Relaxed structures from a DFT study of C at the coincidence interface of Mo(110) with Ru(0001)

They can include metastable forms and reference structures, such as a clean host or a free molecule. Learned potentials proposed many of the starting structures, and made any amorphous part.

A periodic cell (CMo90Ru64), relaxed in r2SCAN with the first 31 atoms held:
155
Lattice="-5.4571 -7.7175 0 11.8238 -2.5725 0 -0.0549 -0.0776 21.9907" pbc="T T T"
Ru -0.762 -8.306 18.39
Ru -5.352 -7.652 18.4
Ru 6.519 -7.525 18.443
Ru 1.784 -7.045 18.424
Ru 4.373 -6.079 18.427
Ru -0.421 -5.485 18.424
Ru 6.842 -4.699 18.4
Ru 9.372 -3.754 18.443
Ru 4.514 -3.25 18.439
Ru -0.374 -2.723 18.427
Ru 2.247 -1.646 18.439
Ru 4.053 -8.742 18.524
Ru -2.884 -6.584 18.488
Ru 9.046 -6.485 18.524
Ru 7.026 -2.016 18.488
Ru 2.083 -4.283 18.559
Mo -3.232 -7.916 20.695
Mo 2.267 -7.928 20.73
Mo 4.991 -7.882 20.741
Mo 7.729 -7.918 20.704
Mo -0.415 -7.815 20.73
Mo 1.317 -5.367 20.724
Mo 6.768 -5.431 20.709
Mo -1.415 -5.324 20.73
Mo 4.039 -5.251 20.724
Mo 9.545 -5.314 20.741
Mo 0.518 -2.761 20.724
Mo 5.887 -2.788 20.695
Mo 11.262 -2.821 20.709
Mo 3.181 -2.73 20.727
Mo 8.598 -2.744 20.704
Mo 1.404 -9.106 0.942
Mo 6.856 -9.114 0.944
Mo -2.239 -6.531 0.941
Mo 8.674 -6.537 0.949
Mo 5.044 -3.955 0.943
Mo 7.761 -3.967 0.943
Mo 1.404 -1.381 0.944
Mo 4.137 -1.376 0.945
Mo 4.127 -9.112 0.951
Mo 0.499 -6.525 0.971
Mo 3.218 -6.524 0.957
Mo 5.948 -6.538 0.956
Mo -0.409 -3.959 0.957
Mo 2.315 -3.951 0.962
Mo 10.493 -3.964 0.958
Mo -3.135 -7.811 3.172
Mo -0.408 -7.804 3.167
Mo 2.318 -7.806 3.169
Mo 5.046 -7.809 3.167
Mo 7.778 -7.813 3.165
Mo -1.317 -5.235 3.168
Mo 1.41 -5.232 3.176
Mo 4.139 -5.23 3.169
Mo 6.865 -5.236 3.158
Mo 9.598 -5.236 3.169
Mo 0.504 -2.66 3.172
Mo 3.23 -2.656 3.168
Mo 5.955 -2.658 3.17
Mo 8.684 -2.662 3.166
Mo 11.415 -2.668 3.161
Mo 1.413 -9.077 5.39
Mo 4.144 -9.087 5.376
Mo 6.88 -9.089 5.385
Mo -2.213 -6.516 5.388
Mo 0.509 -6.507 5.399
Mo 3.234 -6.502 5.395
Mo 5.968 -6.508 5.377
Mo 8.702 -6.513 5.379
Mo -0.396 -3.934 5.401
Mo 2.327 -3.93 5.402
Mo 5.052 -3.932 5.387
Mo 7.782 -3.934 5.385
Mo 10.517 -3.942 5.393
Mo 1.419 -1.366 5.398
Mo 4.148 -1.362 5.407
Mo -3.124 -7.792 7.628
Mo -0.394 -7.783 7.608
Mo 2.34 -7.779 7.62
Mo 5.066 -7.789 7.559
Mo 7.819 -7.802 7.578
Mo -1.303 -5.209 7.62
Mo 1.425 -5.205 7.622
Mo 4.153 -5.2 7.608
Mo 6.901 -5.199 7.557
Mo 9.616 -5.214 7.606
Mo 0.516 -2.639 7.636
Mo 3.245 -2.636 7.635
Mo 5.971 -2.635 7.629
Mo 8.697 -2.638 7.594
Mo 11.424 -2.644 7.616
Mo 6.059 -6.513 9.657
Mo 6.922 -9.086 9.818
Mo 4.167 -9.019 9.815
Mo 0.477 -6.54 9.83
Mo 8.744 -6.468 9.846
Mo 3.23 -6.41 9.836
Mo 7.781 -3.93 9.82
Mo 1.457 -9.117 9.855
Mo -2.26 -6.495 9.852
Mo -0.342 -3.89 9.866
Mo 2.327 -3.928 9.878
Mo 5.047 -3.938 9.869
Mo 10.426 -3.912 9.854
Mo 1.413 -1.373 9.883
Mo 4.208 -1.271 9.852
C 4.861 -7.436 11.046
Ru 8.106 -7.776 12.013
Ru 8.623 -2.411 12.01
Ru 0.784 -8.33 12.149
Ru -3.91 -7.841 12.121
Ru 1.155 -5.624 12.056
Ru 3.624 -4.589 12.125
Ru 6.18 -3.399 12.114
Ru 1.275 -2.938 12.134
Ru 3.736 -1.954 12.139
Ru 5.699 -8.963 12.174
Ru 3.235 -7.38 12.205
Ru -1.315 -6.83 12.151
Ru 5.874 -6.033 12.197
Ru 8.358 -5.02 12.153
Ru -1.245 -4.111 12.158
Ru -0.812 -1.333 12.21
Ru -0.753 -8.289 14.236
Ru -2.944 -6.592 14.245
Ru -0.459 -5.495 14.241
Ru 9.323 -3.732 14.244
Ru 4.538 -3.289 14.248
Ru 7.045 -2.079 14.238
Ru 4.054 -8.76 14.301
Ru -5.443 -7.73 14.288
Ru 6.567 -7.567 14.252
Ru 1.742 -7.073 14.278
Ru 9.032 -6.48 14.278
Ru 4.278 -6.01 14.269
Ru 6.827 -4.807 14.268
Ru 2.045 -4.343 14.27
Ru -0.278 -2.796 14.265
Ru 2.206 -1.641 14.253
Ru 5.647 -8.849 16.345
Ru 0.859 -8.377 16.337
Ru -3.826 -7.89 16.309
Ru 8.139 -7.761 16.321
Ru -1.365 -6.792 16.334
Ru 5.91 -6.099 16.342
Ru 1.134 -5.601 16.315
Ru 8.421 -5.024 16.345
Ru 3.621 -4.566 16.34
Ru 6.112 -3.344 16.303
Ru 1.304 -2.929 16.342
Ru 8.606 -2.315 16.328
Ru 3.802 -1.853 16.311
Ru -0.911 -1.287 16.348
Ru 3.358 -7.294 16.35
Ru -1.19 -4.079 16.352

A periodic cell (CMo89Ru64), relaxed in r2SCAN with the first 31 atoms held:
154
Lattice="-5.4571 -7.7175 0 11.8238 -2.5725 0 -0.0549 -0.0776 21.9907" pbc="T T T"
Ru -0.762 -8.306 18.39
Ru -5.352 -7.652 18.4
Ru 6.519 -7.525 18.443
Ru 1.784 -7.045 18.424
Ru 4.373 -6.079 18.427
Ru -0.421 -5.485 18.424
Ru 6.842 -4.699 18.4
Ru 9.372 -3.754 18.443
Ru 4.514 -3.25 18.439
Ru -0.374 -2.723 18.427
Ru 2.247 -1.646 18.439
Ru 4.053 -8.742 18.524
Ru -2.884 -6.584 18.488
Ru 9.046 -6.485 18.524
Ru 7.026 -2.016 18.488
Ru 2.083 -4.283 18.559
Mo -3.232 -7.916 20.695
Mo 2.267 -7.928 20.73
Mo 4.991 -7.882 20.741
Mo 7.729 -7.918 20.704
Mo -0.415 -7.815 20.73
Mo 1.317 -5.367 20.724
Mo 6.768 -5.431 20.709
Mo -1.415 -5.324 20.73
Mo 4.039 -5.251 20.724
Mo 9.545 -5.314 20.741
Mo 0.518 -2.761 20.724
Mo 5.887 -2.788 20.695
Mo 11.262 -2.821 20.709
Mo 3.181 -2.73 20.727
Mo 8.598 -2.744 20.704
Mo 1.419 -9.114 0.955
Mo 4.142 -9.119 0.966
Mo 6.87 -9.12 0.958
Mo -2.225 -6.536 0.955
Mo 0.515 -6.532 0.984
Mo 3.233 -6.532 0.971
Mo 5.963 -6.544 0.971
Mo 8.686 -6.542 0.964
Mo -0.395 -3.965 0.968
Mo 2.331 -3.958 0.975
Mo 5.062 -3.964 0.957
Mo 7.776 -3.972 0.958
Mo 10.507 -3.969 0.972
Mo 1.418 -1.387 0.958
Mo 4.153 -1.384 0.956
Mo -3.109 -7.816 3.193
Mo -0.378 -7.816 3.187
Mo 2.352 -7.821 3.198
Mo 5.077 -7.821 3.197
Mo 7.802 -7.821 3.191
Mo 6.895 -5.25 3.192
Mo -1.295 -5.244 3.191
Mo 1.439 -5.244 3.199
Mo 4.174 -5.247 3.191
Mo 9.622 -5.247 3.196
Mo 0.529 -2.669 3.194
Mo 3.263 -2.668 3.19
Mo 5.988 -2.675 3.198
Mo 8.713 -2.676 3.194
Mo 11.439 -2.676 3.19
Mo 1.461 -9.1 5.429
Mo 4.193 -9.104 5.432
Mo 6.911 -9.1 5.424
Mo -2.18 -6.525 5.418
Mo 0.548 -6.525 5.427
Mo 3.282 -6.522 5.43
Mo 6.006 -6.527 5.433
Mo 8.734 -6.525 5.425
Mo -0.366 -3.953 5.426
Mo 2.385 -3.96 5.418
Mo 5.1 -3.958 5.427
Mo 7.832 -3.96 5.432
Mo 10.553 -3.954 5.436
Mo 1.463 -1.375 5.417
Mo 4.195 -1.377 5.43
Mo -3.069 -7.797 7.647
Mo -0.345 -7.8 7.638
Mo 7.847 -7.802 7.629
Mo 0.631 -2.696 7.58
Mo 2.389 -7.798 7.664
Mo 5.112 -7.818 7.658
Mo -1.256 -5.216 7.66
Mo 1.478 -5.235 7.662
Mo 4.209 -5.235 7.658
Mo 6.954 -5.231 7.664
Mo 9.709 -5.188 7.728
Mo 3.314 -2.658 7.664
Mo 6.026 -2.667 7.668
Mo 11.457 -2.717 7.722
Mo 8.738 -2.647 7.655
C -0.643 -1.777 9.232
Mo 1.439 -1.392 9.843
Mo 1.506 -9.13 9.89
Mo 4.208 -9.09 9.901
Mo 6.93 -9.093 9.867
Mo 0.536 -6.564 9.858
Mo 6.069 -6.59 9.852
Mo -2.216 -6.502 9.867
Mo 8.762 -6.489 9.903
Mo 3.323 -6.448 9.893
Mo 2.372 -3.953 9.912
Mo 5.116 -3.983 9.889
Mo 7.926 -3.906 9.878
Mo -0.317 -3.802 9.86
Mo 4.279 -1.297 9.871
Ru 10.799 -3.784 11.196
Ru 5.621 -8.857 12.144
Ru -3.934 -7.85 12.094
Ru 8.046 -7.764 12.051
Ru 1.125 -5.595 12.072
Ru 3.601 -4.565 12.147
Ru -1.277 -4.115 12.139
Ru 6.141 -3.358 12.117
Ru 1.191 -2.867 12.085
Ru 8.578 -2.332 12.058
Ru 3.686 -1.924 12.143
Ru 0.776 -8.305 12.163
Ru 3.311 -7.375 12.169
Ru -1.352 -6.816 12.168
Ru 5.78 -6.02 12.198
Ru 8.311 -5.029 12.155
Ru 6.31 -10.319 14.203
Ru -0.772 -8.267 14.244
Ru 6.532 -7.542 14.245
Ru 1.758 -7.064 14.242
Ru -2.974 -6.589 14.237
Ru -0.477 -5.482 14.231
Ru 9.338 -3.73 14.217
Ru -0.338 -2.731 14.215
Ru 2.151 -1.617 14.234
Ru 4.05 -8.749 14.289
Ru 9.025 -6.466 14.279
Ru 4.247 -6.001 14.27
Ru 6.785 -4.803 14.259
Ru 2.02 -4.321 14.259
Ru 4.519 -3.266 14.251
Ru 7.009 -2.061 14.253
Ru 5.64 -8.856 16.331
Ru 0.853 -8.359 16.336
Ru -3.863 -7.882 16.291
Ru 8.126 -7.753 16.313
Ru -1.38 -6.783 16.328
Ru 5.893 -6.096 16.339
Ru 1.126 -5.603 16.296
Ru 8.406 -5.009 16.333
Ru 3.607 -4.554 16.34
Ru -1.191 -4.06 16.336
Ru 10.901 -3.849 16.327
Ru 6.099 -3.34 16.306
Ru 1.275 -2.911 16.322
Ru 8.602 -2.31 16.31
Ru 3.776 -1.84 16.302
Ru 3.352 -7.293 16.352

A slab (CMo90Ru64), relaxed in r2SCAN with the first 31 atoms held:
155
Lattice="-5.4571 -7.7175 0 11.8238 -2.5725 0 0 0 32.57" pbc="T T F"
Ru -0.761 -8.306 12.695
Ru -5.352 -7.652 12.705
Ru 6.519 -7.525 12.748
Ru 1.785 -7.045 12.729
Ru 4.373 -6.079 12.733
Ru -0.421 -5.485 12.729
Ru 6.843 -4.699 12.705
Ru 9.372 -3.754 12.748
Ru 4.515 -3.25 12.744
Ru -0.373 -2.723 12.733
Ru 2.247 -1.647 12.744
Ru 4.053 -8.742 12.829
Ru -2.884 -6.584 12.793
Ru 9.047 -6.485 12.829
Ru 7.027 -2.016 12.793
Ru 2.083 -4.283 12.865
Mo -3.232 -7.916 15
Mo 2.268 -7.928 15.035
Mo 4.991 -7.882 15.046
Mo 7.729 -7.918 15.009
Mo -0.414 -7.815 15.035
Mo 1.317 -5.367 15.029
Mo 6.769 -5.432 15.014
Mo -1.415 -5.324 15.035
Mo 4.04 -5.251 15.029
Mo 9.545 -5.314 15.046
Mo 0.519 -2.761 15.029
Mo 5.887 -2.788 15
Mo 11.263 -2.821 15.014
Mo 3.182 -2.73 15.032
Mo 8.598 -2.745 15.009
Ru 5.664 -8.871 6.51
Ru 0.883 -8.382 6.509
Ru -3.888 -7.896 6.503
Ru 8.158 -7.739 6.501
Ru 3.388 -7.262 6.51
Ru -1.378 -6.782 6.509
Ru 5.893 -6.131 6.517
Ru 1.119 -5.647 6.506
Ru 8.392 -5.009 6.511
Ru 3.622 -4.538 6.5
Ru -1.158 -4.05 6.509
Ru 10.896 -3.88 6.517
Ru 6.125 -3.402 6.503
Ru 1.332 -2.921 6.5
Ru 8.626 -2.281 6.501
Ru 3.842 -1.798 6.5
Ru 4.069 -8.707 8.544
Ru -0.704 -8.227 8.517
Ru 6.582 -7.569 8.536
Ru 1.802 -7.082 8.524
Ru -2.963 -6.595 8.53
Ru 4.302 -5.974 8.529
Ru -0.46 -5.482 8.524
Ru 6.816 -4.826 8.519
Ru 2.04 -4.347 8.531
Ru -2.747 -3.888 8.544
Ru 9.313 -3.711 8.536
Ru 4.531 -3.246 8.519
Ru -0.248 -2.756 8.528
Ru 7.045 -2.096 8.53
Ru 2.247 -1.632 8.518
Ru -0.004 -0.004 8.519
Ru 5.652 -8.851 10.637
Ru 0.877 -8.367 10.634
Ru -3.838 -7.896 10.604
Ru 8.15 -7.75 10.628
Ru 3.374 -7.273 10.642
Ru -1.364 -6.781 10.634
Ru 5.91 -6.1 10.632
Ru 1.142 -5.616 10.607
Ru 8.412 -5.015 10.637
Ru 3.627 -4.55 10.638
Ru -1.166 -4.063 10.642
Ru 6.111 -3.355 10.604
Ru 1.317 -2.92 10.638
Ru 8.619 -2.291 10.628
Ru 3.819 -1.828 10.597
Ru -0.905 -1.281 10.631
Mo 6.791 -9.204 17.245
Mo -2.303 -6.621 17.241
Mo 7.7 -4.056 17.244
Mo 4.982 -4.045 17.248
Mo 1.34 -1.469 17.247
Mo 4.074 -1.465 17.247
Mo 6.8 -1.48 17.244
Mo 4.067 -9.201 17.252
Mo 0.434 -6.618 17.276
Mo 3.157 -6.615 17.259
Mo 5.886 -6.627 17.255
Mo 8.611 -6.625 17.257
Mo 10.432 -4.051 17.255
Mo -0.472 -4.047 17.257
Mo 2.251 -4.042 17.263
Mo -3.211 -7.908 19.478
Mo -0.477 -7.907 19.466
Mo 2.255 -7.914 19.476
Mo 4.979 -7.91 19.478
Mo 7.706 -7.911 19.47
Mo -1.39 -5.336 19.47
Mo 1.342 -5.337 19.476
Mo 4.066 -5.332 19.467
Mo 6.79 -5.337 19.465
Mo 9.524 -5.336 19.474
Mo 0.43 -2.759 19.477
Mo 3.158 -2.756 19.474
Mo 5.885 -2.762 19.471
Mo 8.615 -2.766 19.474
Mo 11.341 -2.766 19.479
Mo 4.074 -9.199 21.72
Mo 6.791 -9.199 21.713
Mo -2.296 -6.63 21.694
Mo 0.434 -6.625 21.698
Mo 3.163 -6.628 21.703
Mo 5.879 -6.621 21.693
Mo 8.613 -6.621 21.677
Mo -0.474 -4.05 21.698
Mo 2.244 -4.043 21.701
Mo 4.975 -4.047 21.697
Mo 7.705 -4.043 21.696
Mo 10.439 -4.045 21.712
Mo 1.332 -1.47 21.719
Mo 4.06 -1.474 21.703
Mo 6.802 -1.481 21.698
Mo -0.466 -7.924 23.927
Mo 2.261 -7.918 23.948
Mo 7.722 -7.883 23.892
Mo 9.508 -5.361 23.895
Mo -1.373 -5.348 23.943
Mo 1.36 -5.343 23.929
Mo 4.047 -5.327 23.929
Mo 6.78 -5.323 23.944
Mo 3.146 -2.754 23.946
Mo 5.873 -2.748 23.927
Mo -3.209 -7.896 23.966
Mo 4.985 -7.908 23.967
Mo 0.422 -2.766 23.967
Mo 8.615 -2.774 23.964
Mo 11.344 -2.762 23.982
Mo 1.337 -9.188 26.083
Mo 4.119 -9.231 26.068
Mo 7.016 -8.876 26.121
Mo -2.187 -6.648 26.078
Mo 0.461 -6.643 26.082
Mo 3.147 -6.623 26.088
Mo 8.616 -6.621 26.1
Mo 5.816 -6.523 26.077
Mo 10.215 -4.366 26.123
Mo -0.409 -4.148 26.076
Mo 2.258 -4.051 26.091
Mo 4.945 -4.028 26.08
Mo 7.594 -4.025 26.077
Mo 4.07 -1.484 26.083
Mo 1.289 -1.44 26.067
C 11.345 -2.763 26.446

A slab (CMo90Ru64), relaxed in r2SCAN with the first 31 atoms held:
155
Lattice="-5.4571 -7.7175 0 11.8238 -2.5725 0 0 0 32.57" pbc="T T F"
Ru -0.761 -8.306 12.695
Ru -5.352 -7.652 12.705
Ru 6.519 -7.525 12.748
Ru 1.785 -7.045 12.729
Ru 4.373 -6.079 12.733
Ru -0.421 -5.485 12.729
Ru 6.843 -4.699 12.705
Ru 9.372 -3.754 12.748
Ru 4.515 -3.25 12.744
Ru -0.373 -2.723 12.733
Ru 2.247 -1.647 12.744
Ru 4.053 -8.742 12.829
Ru -2.884 -6.584 12.793
Ru 9.047 -6.485 12.829
Ru 7.027 -2.016 12.793
Ru 2.083 -4.283 12.865
Mo -3.232 -7.916 15
Mo 2.268 -7.928 15.035
Mo 4.991 -7.882 15.046
Mo 7.729 -7.918 15.009
Mo -0.414 -7.815 15.035
Mo 1.317 -5.367 15.029
Mo 6.769 -5.432 15.014
Mo -1.415 -5.324 15.035
Mo 4.04 -5.251 15.029
Mo 9.545 -5.314 15.046
Mo 0.519 -2.761 15.029
Mo 5.887 -2.788 15
Mo 11.263 -2.821 15.014
Mo 3.182 -2.73 15.032
Mo 8.598 -2.745 15.009
C 11.816 -2.581 5.563
Ru -3.772 -7.915 6.439
Ru 5.613 -8.772 6.453
Ru 0.887 -8.398 6.513
Ru 8.208 -7.668 6.503
Ru 3.389 -7.262 6.505
Ru -1.383 -6.78 6.504
Ru 5.897 -6.138 6.512
Ru 1.118 -5.64 6.511
Ru 8.38 -5.003 6.509
Ru 3.601 -4.541 6.505
Ru -1.145 -4.058 6.508
Ru 10.837 -3.964 6.459
Ru 6.137 -3.396 6.508
Ru 1.386 -3.002 6.503
Ru 8.527 -2.259 6.506
Ru 3.847 -1.8 6.496
Ru 4.057 -8.704 8.542
Ru -0.705 -8.229 8.521
Ru 6.592 -7.565 8.528
Ru 1.802 -7.083 8.527
Ru -2.964 -6.585 8.521
Ru 4.3 -5.975 8.533
Ru -0.46 -5.488 8.533
Ru 6.81 -4.829 8.527
Ru 2.042 -4.357 8.541
Ru 9.305 -3.702 8.53
Ru 4.533 -3.249 8.524
Ru -0.237 -2.76 8.523
Ru 7.033 -2.095 8.543
Ru 2.252 -1.642 8.512
Ru -0.004 -0.011 8.536
Ru -2.74 -3.879 8.553
Ru 5.652 -8.849 10.627
Ru 0.872 -8.366 10.639
Ru -3.835 -7.896 10.595
Ru 8.148 -7.749 10.643
Ru 3.374 -7.276 10.643
Ru -1.372 -6.784 10.632
Ru 5.91 -6.108 10.629
Ru 1.144 -5.618 10.614
Ru 8.414 -5.011 10.637
Ru 3.627 -4.552 10.644
Ru -1.163 -4.059 10.643
Ru 6.107 -3.355 10.612
Ru 8.619 -2.293 10.645
Ru 3.816 -1.828 10.597
Ru -0.909 -1.286 10.625
Ru 1.313 -2.918 10.656
Mo 6.792 -9.204 17.246
Mo -2.302 -6.62 17.243
Mo 7.699 -4.057 17.245
Mo 4.982 -4.046 17.248
Mo 1.342 -1.471 17.248
Mo 4.075 -1.465 17.246
Mo 6.798 -1.479 17.244
Mo 4.066 -9.201 17.253
Mo 0.434 -6.616 17.276
Mo 3.156 -6.615 17.259
Mo 5.886 -6.627 17.256
Mo 8.611 -6.625 17.253
Mo 10.431 -4.053 17.256
Mo -0.472 -4.048 17.259
Mo 2.252 -4.042 17.262
Mo -3.209 -7.909 19.475
Mo -0.478 -7.906 19.469
Mo 2.252 -7.912 19.474
Mo 4.977 -7.909 19.474
Mo 7.705 -7.912 19.471
Mo -1.394 -5.334 19.473
Mo 1.339 -5.337 19.48
Mo 4.069 -5.333 19.471
Mo 6.794 -5.34 19.468
Mo 9.525 -5.335 19.474
Mo 0.432 -2.761 19.473
Mo 3.161 -2.759 19.473
Mo 5.887 -2.764 19.474
Mo 8.612 -2.765 19.47
Mo 11.34 -2.767 19.468
Mo 4.069 -9.196 21.703
Mo 6.796 -9.194 21.703
Mo -2.298 -6.625 21.701
Mo 0.429 -6.622 21.702
Mo 3.158 -6.623 21.706
Mo 5.886 -6.622 21.701
Mo 8.614 -6.622 21.703
Mo 4.98 -4.05 21.701
Mo 10.435 -4.051 21.702
Mo -0.48 -4.05 21.705
Mo 2.249 -4.05 21.703
Mo 7.707 -4.05 21.704
Mo 1.338 -1.475 21.701
Mo 4.068 -1.478 21.706
Mo 6.794 -1.478 21.7
Mo -3.209 -7.908 23.946
Mo -0.48 -7.91 23.946
Mo 2.249 -7.909 23.946
Mo 4.977 -7.91 23.946
Mo 7.706 -7.909 23.944
Mo -1.39 -5.336 23.946
Mo 1.34 -5.335 23.947
Mo 4.067 -5.336 23.947
Mo 6.797 -5.336 23.947
Mo 9.524 -5.337 23.946
Mo 0.43 -2.764 23.947
Mo 3.158 -2.764 23.944
Mo 5.887 -2.764 23.946
Mo 8.615 -2.764 23.944
Mo 11.344 -2.763 23.947
Mo 1.34 -9.195 26.068
Mo 4.069 -9.194 26.07
Mo 6.795 -9.195 26.069
Mo -2.299 -6.622 26.068
Mo 0.43 -6.622 26.07
Mo 3.158 -6.622 26.067
Mo 5.888 -6.623 26.069
Mo 8.616 -6.622 26.07
Mo 2.247 -4.052 26.07
Mo 7.706 -4.051 26.068
Mo -0.48 -4.05 26.068
Mo 4.976 -4.05 26.068
Mo 10.433 -4.049 26.069
Mo 1.34 -1.479 26.068
Mo 4.068 -1.477 26.068
